Relaxed surfaces of BaS8Ac9Ge2 (P4/nmm)

Miller indices refer to the conventional cell with roughly a = 6.2 Å, c = 31.1 Å. A slab's termination, or an adsorbate's site, needn't be the most stable one. Unless it was free, the lattice is the bulk crystal's, which may come from another functional.

A (001) slab with Ba2S2 beyond the crystal's formula (Ac18Ba4Ge4S18), relaxed in r2SCAN:
44
Lattice="6.2259 0 0 0 6.2259 0 0 0 47.1201" pbc="T T F"
Ba 0 0 7.98
S 0 3.113 7.98
Ba 3.113 3.113 7.98
S 3.113 0 8.092
S 0 0 11.069
Ac 3.113 0 11.137
Ac 0 3.113 11.104
S 3.113 3.113 11.069
Ac 0 0 14.2
S 3.113 0 14.203
Ge 0 3.113 14.218
Ac 3.113 3.113 14.2
S 0 0 17.33
Ac 3.113 0 17.308
Ac 0 3.113 17.322
S 3.113 3.113 17.33
Ge 3.113 0 20.421
S 0 3.113 20.439
Ac 0 0 20.455
Ac 3.113 3.113 20.455
S 0 0 23.56
Ac 3.113 0 23.558
Ac 0 3.113 23.562
S 3.113 3.113 23.56
Ac 0 0 26.665
S 3.113 0 26.681
Ge 0 3.113 26.699
Ac 3.113 3.113 26.665
S 0 0 29.791
Ac 3.113 0 29.798
Ac 0 3.113 29.812
S 3.113 3.113 29.791
Ac 0 0 32.921
Ge 3.113 0 32.902
S 0 3.113 32.917
Ac 3.113 3.113 32.921
Ac 3.113 0 36.016
Ac 0 3.113 35.983
S 0 0 36.051
S 3.113 3.113 36.051
S 0 3.113 39.028
Ba 0 0 39.14
S 3.113 0 39.141
Ba 3.113 3.113 39.14

A (001) slab with Ba4S2 beyond the crystal's formula (Ac36Ba8Ge8S34), relaxed in r2SCAN:
86
Lattice="8.8047 0 0 0 8.8047 0 0 0 47.1201" pbc="T T F"
Ba -0.001 4.403 7.95
Ba 4.403 4.403 7.95
Ba -0.001 8.804 7.95
Ba 4.403 8.804 7.95
S 6.604 6.604 8.029
S 6.604 2.201 8.098
S 2.201 6.604 8.098
Ac 2.201 2.201 11.141
Ac 6.604 2.201 11.128
S 4.406 4.406 11.076
S 8.801 4.406 11.076
Ac 2.201 6.604 11.128
Ac 6.604 6.604 11.115
S 4.406 8.801 11.076
S 8.801 8.801 11.076
Ge 2.201 2.201 14.204
S 6.604 2.201 14.195
Ac 4.406 4.406 14.21
Ac 8.802 4.406 14.21
S 2.201 6.604 14.196
Ge 6.604 6.604 14.23
Ac 4.406 8.801 14.21
Ac 8.802 8.801 14.21
S 0 0 17.334
S 4.402 0 17.334
Ac 2.201 2.201 17.32
Ac 6.604 2.201 17.31
S 0 4.402 17.334
S 4.402 4.402 17.334
Ac 2.201 6.604 17.31
Ac 6.604 6.604 17.324
Ac 0 0 20.448
Ac 4.402 0 20.448
S 2.201 2.201 20.438
Ge 6.604 2.201 20.429
Ac 0 4.402 20.448
Ac 4.402 4.402 20.448
Ge 2.201 6.604 20.43
S 6.604 6.604 20.446
S 0 0 23.56
S 4.403 0 23.56
Ac 2.201 2.201 23.564
Ac 6.604 2.201 23.553
S 0 4.402 23.56
S 4.403 4.402 23.56
Ac 2.201 6.604 23.556
Ac 6.604 6.604 23.567
Ac 0 0 26.672
Ac 4.402 0 26.672
Ge 2.201 2.201 26.69
S 6.604 2.201 26.674
Ac 0 4.403 26.672
Ac 4.402 4.403 26.672
S 2.201 6.604 26.682
Ge 6.604 6.604 26.691
S 0 0 29.786
S 4.402 0 29.786
Ac 2.201 2.201 29.81
Ac 6.604 2.201 29.796
S 0 4.403 29.786
S 4.402 4.403 29.786
Ac 2.201 6.604 29.8
Ac 6.604 6.604 29.81
Ac 4.406 0.003 32.911
Ac 8.802 0.003 32.911
S 2.201 2.201 32.924
Ge 6.604 2.201 32.89
Ac 4.406 4.399 32.911
Ac 8.802 4.399 32.911
Ge 2.201 6.604 32.917
S 6.604 6.604 32.925
S 4.406 0.004 36.044
S 8.801 0.004 36.044
Ac 2.201 2.201 35.992
Ac 6.604 2.201 36.005
S 4.406 4.399 36.044
S 8.801 4.399 36.044
Ac 2.201 6.604 35.979
Ac 6.604 6.604 35.992
S 2.201 2.201 39.022
S 6.604 6.604 39.022
S 6.604 2.201 39.091
Ba -0.001 0.001 39.17
Ba 4.403 0.001 39.17
Ba -0.001 4.401 39.17
Ba 4.403 4.401 39.17

A (001) slab with Ac3BaS4 beyond the crystal's formula (Ac30Ba4Ge6S28), relaxed in r2SCAN:
68
Lattice="6.2259 0 0 0 6.2259 0 0 0 65.726" pbc="T T F"
S 0 0 7.857
S 3.113 3.113 7.857
Ac 3.113 0 8.033
Ac 0 3.113 8.15
Ac 0 0 11.031
Ge 3.113 0 11.03
Ac 3.113 3.113 11.031
S 0 3.113 11.068
S 0 0 14.133
Ac 3.113 0 14.136
Ac 0 3.113 14.097
S 3.113 3.113 14.133
S 0 3.113 17.187
Ba 0 0 17.272
S 3.113 0 17.325
Ba 3.113 3.113 17.272
S 0 0 20.409
Ac 3.113 0 20.418
Ac 0 3.113 20.402
S 3.113 3.113 20.409
Ac 0 0 23.506
S 3.113 0 23.487
Ge 0 3.113 23.513
Ac 3.113 3.113 23.506
S 0 0 26.634
Ac 3.113 0 26.611
Ac 0 3.113 26.623
S 3.113 3.113 26.634
Ge 3.113 0 29.725
S 0 3.113 29.742
Ac 0 0 29.756
Ac 3.113 3.113 29.756
S 0 0 32.863
Ac 3.113 0 32.86
Ac 0 3.113 32.866
S 3.113 3.113 32.863
Ac 0 0 35.97
S 3.113 0 35.984
Ge 0 3.113 36.001
Ac 3.113 3.113 35.97
S 0 0 39.092
Ac 3.113 0 39.104
Ac 0 3.113 39.115
S 3.113 3.113 39.092
Ac 0 0 42.22
Ge 3.113 0 42.213
S 0 3.113 42.239
Ac 3.113 3.113 42.22
S 0 0 45.317
Ac 3.113 0 45.324
Ac 0 3.113 45.308
S 3.113 3.113 45.317
S 0 3.113 48.401
Ba 0 0 48.454
S 3.113 0 48.539
Ba 3.113 3.113 48.454
S 0 0 51.593
Ac 3.113 0 51.629
Ac 0 3.113 51.59
S 3.113 3.113 51.593
Ac 0 0 54.695
S 3.113 0 54.658
Ge 0 3.113 54.696
Ac 3.113 3.113 54.695
Ac 3.113 0 57.576
Ac 0 3.113 57.693
S 0 0 57.869
S 3.113 3.113 57.869

A (001) slab with Ac18Ge4S14 beyond the crystal's formula (Ac36Ba2Ge8S30), relaxed in r2SCAN:
76
Lattice="6.2259 0 0 0 6.2259 0 0 0 71.9056" pbc="T T F"
S 0 0 7.837
S 3.113 3.113 7.837
Ac 0 3.113 8.001
Ac 3.113 0 8.098
Ac 0 0 11.005
S 3.113 0 11.018
Ge 0 3.113 10.999
Ac 3.113 3.113 11.005
S 0 0 14.132
Ac 3.113 0 14.105
Ac 0 3.113 14.112
S 3.113 3.113 14.132
Ac 0 0 17.245
Ge 3.113 0 17.226
S 0 3.113 17.23
Ac 3.113 3.113 17.245
S 0 0 20.354
Ac 3.113 0 20.356
Ac 0 3.113 20.358
S 3.113 3.113 20.354
Ac 0 0 23.464
S 3.113 0 23.477
Ge 0 3.113 23.489
Ac 3.113 3.113 23.464
S 0 0 26.584
Ac 3.113 0 26.594
Ac 0 3.113 26.605
S 3.113 3.113 26.584
Ac 0 0 29.708
Ge 3.113 0 29.708
S 0 3.113 29.732
Ac 3.113 3.113 29.708
S 0 0 32.809
Ac 3.113 0 32.821
Ac 0 3.113 32.802
S 3.113 3.113 32.809
S 0 3.113 35.889
Ba 0 0 35.953
S 3.113 0 36.017
Ba 3.113 3.113 35.953
S 0 0 39.097
Ac 3.113 0 39.104
Ac 0 3.113 39.085
S 3.113 3.113 39.097
Ac 0 0 42.198
S 3.113 0 42.173
Ge 0 3.113 42.198
Ac 3.113 3.113 42.198
S 0 0 45.322
Ac 3.113 0 45.3
Ac 0 3.113 45.311
S 3.113 3.113 45.322
Ac 0 0 48.442
Ge 3.113 0 48.416
S 0 3.113 48.429
Ac 3.113 3.113 48.442
Ac 3.113 0 51.547
Ac 0 3.113 51.55
S 0 0 51.552
S 3.113 3.113 51.552
Ac 0 0 54.661
S 3.113 0 54.675
Ge 0 3.113 54.679
Ac 3.113 3.113 54.661
S 0 0 57.774
Ac 3.113 0 57.794
Ac 0 3.113 57.8
S 3.113 3.113 57.774
Ac 0 0 60.9
Ge 3.113 0 60.906
S 0 3.113 60.888
Ac 3.113 3.113 60.9
Ac 0 3.113 63.808
Ac 3.113 0 63.904
S 0 0 64.068
S 3.113 3.113 64.068

A (001) slab with Ac10Ge2S8 beyond the crystal's formula (Ac28Ba2Ge6S24), relaxed in r2SCAN:
60
Lattice="6.2259 0 0 0 6.2259 0 0 0 59.4928" pbc="T T F"
S 0 0 7.878
S 3.113 3.113 7.878
Ac 3.113 0 8.042
Ac 0 3.113 8.145
Ge 3.113 0 11.032
Ac 0 0 11.056
S 0 3.113 11.059
Ac 3.113 3.113 11.056
Ac 3.113 0 14.15
Ac 0 3.113 14.141
S 0 0 14.171
S 3.113 3.113 14.171
Ac 0 0 17.271
S 3.113 0 17.269
Ge 0 3.113 17.28
Ac 3.113 3.113 17.271
S 0 0 20.379
Ac 3.113 0 20.396
Ac 0 3.113 20.408
S 3.113 3.113 20.379
Ac 0 0 23.497
Ge 3.113 0 23.511
S 0 3.113 23.53
Ac 3.113 3.113 23.497
S 0 0 26.602
Ac 3.113 0 26.615
Ac 0 3.113 26.593
S 3.113 3.113 26.602
Ba 0 0 29.746
S 0 3.113 29.678
Ba 3.113 3.113 29.746
S 3.113 0 29.814
S 0 0 32.89
Ac 3.113 0 32.9
Ac 0 3.113 32.878
S 3.113 3.113 32.89
Ac 0 0 35.996
S 3.113 0 35.963
Ge 0 3.113 35.981
Ac 3.113 3.113 35.996
S 0 0 39.114
Ac 3.113 0 39.085
Ac 0 3.113 39.097
S 3.113 3.113 39.114
Ac 0 0 42.222
Ge 3.113 0 42.212
S 0 3.113 42.224
Ac 3.113 3.113 42.222
S 0 0 45.322
Ac 0 3.113 45.343
S 3.113 3.113 45.322
Ac 3.113 0 45.352
Ac 0 0 48.437
S 3.113 0 48.434
Ac 3.113 3.113 48.437
Ge 0 3.113 48.461
Ac 3.113 0 51.347
Ac 0 3.113 51.451
S 0 0 51.615
S 3.113 3.113 51.615
